Relaxed structures: Pm-3m MgAu(111) on R-3m Bi2Te3(0001)

1 cell of MgAu(111) on 1 of Bi2Te3(0001), with [01-1] along [1-210]; the film is strained by −4.5% and −4.5% in the plane and +4.0% along its normal. The learned potential PET-MAD placed the film on the substrate, for up to three pairs of terminations. DFT then relaxed up to 6 Å on each side of the interface, with the rest of the substrate held and the rest of the film rigid, and the same atoms of each slab alone.

The interface (7 Au, 6 Bi, 7 Mg and 9 Te atoms), relaxed in r2SCAN+rVV10:
29
Lattice="4.3932 0 0 -2.1966 3.8046 0 0 0 57.6" pbc="T T F"
Te 0.007 0.005 7.224
Bi 2.203 1.273 8.931
Te 0.003 2.54 10.995
Bi 0 0 13.032
Te 2.197 1.268 14.751
Te 0 2.536 17.763
Bi 0 0 19.482
Te 2.197 1.268 21.521
Bi 0 2.536 23.559
Te 0 0 25.278
Te 2.197 1.268 28.291
Bi 0 2.536 30.01
Te -2.18 3.795 32.118
Bi 2.193 1.271 34.073
Te -0.007 2.539 35.987
Mg 4.373 0.013 37.857
Au 2.164 1.288 39.077
Mg -0.021 2.55 39.904
Au 4.377 0.011 40.895
Mg 2.188 1.275 41.908
Au -0.001 2.539 42.792
Mg -2.177 3.795 43.831
Au 2.216 1.259 44.808
Mg 0.02 2.527 45.777
Au -2.178 3.795 46.746
Mg 2.216 1.259 47.69
Au 0.02 2.526 48.71
Mg -2.176 3.794 49.731
Au 2.217 1.256 50.43

The slab of R-3m Bi2Te3(0001) alone (6 Bi and 9 Te atoms), relaxed in r2SCAN+rVV10:
15
Lattice="4.3932 0 0 -2.1966 3.8046 0 0 0 43.2" pbc="T T F"
Te 0.007 0.005 7.303
Bi 2.203 1.273 9.01
Te 0.003 2.54 11.074
Bi 0 0 13.111
Te 2.197 1.268 14.829
Te 0 2.536 17.842
Bi 0 0 19.561
Te 2.197 1.268 21.599
Bi 0 2.536 23.638
Te 0 0 25.357
Te 2.197 1.268 28.369
Bi 0 2.536 30.088
Te 2.193 3.804 32.127
Bi 2.187 1.263 34.19
Te -0.007 2.534 35.897

The strained slab of Pm-3m MgAu(111) alone (7 Au and 7 Mg atoms), relaxed in r2SCAN+rVV10:
14
Lattice="4.3932 0 0 -2.1966 3.8046 0 0 0 25.6" pbc="T T F"
Mg 4.36 0.022 6.588
Au 2.147 1.3 7.563
Mg -0.035 2.559 8.501
Au 4.371 0.015 9.544
Mg 2.174 1.284 10.47
Au -0.025 2.553 11.401
Mg 4.386 0.006 12.431
Au 2.189 1.274 13.408
Mg -0.007 2.542 14.376
Au 4.385 0.006 15.345
Mg 2.189 1.274 16.289
Au -0.007 2.542 17.309
Mg 4.387 0.005 18.33
Au 2.19 1.272 19.029

The interface (7 Au, 6 Bi, 7 Mg and 9 Te atoms), relaxed in r2SCAN+rVV10:
29
Lattice="4.3932 0 0 -2.1966 3.8046 0 0 0 57.6" pbc="T T F"
Te 0.007 0.005 7.163
Bi 2.203 1.273 8.871
Te 0.003 2.54 10.935
Bi 0 0 12.971
Te 2.197 1.268 14.69
Te 0 2.536 17.703
Bi 0 0 19.422
Te 2.197 1.268 21.46
Bi 0 2.536 23.498
Te 0 0 25.217
Te 2.197 1.268 28.23
Bi 0 2.536 29.949
Te -2.19 3.802 32.018
Bi 2.186 1.27 34.023
Te -0.006 2.527 35.802
Au 0.02 0.119 37.953
Mg 0.031 2.655 38.756
Au 2.242 1.378 39.775
Mg 0.039 0.112 40.736
Au 0.03 2.652 41.697
Mg 2.227 1.383 42.671
Au 0.038 0.11 43.65
Mg 0.038 2.647 44.627
Au 2.234 1.378 45.599
Mg 0.039 0.111 46.574
Au 0.038 2.646 47.53
Mg 2.235 1.377 48.551
Au 0.039 0.111 49.507
Mg 0.038 2.646 50.482

The strained slab of Pm-3m MgAu(111) alone (7 Au and 7 Mg atoms), relaxed in r2SCAN+rVV10:
14
Lattice="4.3932 0 0 -2.1966 3.8046 0 0 0 25.6" pbc="T T F"
Au 0.039 0.108 6.624
Mg 0.043 2.642 7.177
Au 2.254 1.365 8.262
Mg 0.041 0.107 9.318
Au 0.023 2.654 10.215
Mg 2.223 1.384 11.198
Au 0.039 0.108 12.193
Mg 0.039 2.645 13.17
Au 2.236 1.376 14.143
Mg 0.04 0.109 15.118
Au 0.04 2.644 16.073
Mg 2.236 1.375 17.095
Au 0.04 0.109 18.051
Mg 0.04 2.644 19.025
